Relaxed surfaces of PrNiGa (P4/nmm)

Miller indices refer to the conventional cell with roughly a = 4.2 Å, c = 7.0 Å. A slab's termination, or an adsorbate's site, needn't be the most stable one. Unless it was free, the lattice is the bulk crystal's, which may come from another functional.

A (001) slab (4 Ga, 4 Ni and 4 Pr atoms), relaxed in r2SCAN:
12
Lattice="4.2233 0 0 0 4.2233 0 0 0 26.7869" pbc="T T F"
Pr 3.167 3.167 7.809
Ga 1.056 1.056 8.672
Ni 3.167 1.056 9.9
Ni 1.056 3.167 9.9
Ga 3.167 3.167 11.152
Pr 1.056 1.056 12.079
Pr 3.167 3.167 14.708
Ga 1.056 1.056 15.634
Ni 3.167 1.056 16.887
Ni 1.056 3.167 16.887
Ga 3.167 3.167 18.114
Pr 1.056 1.056 18.978
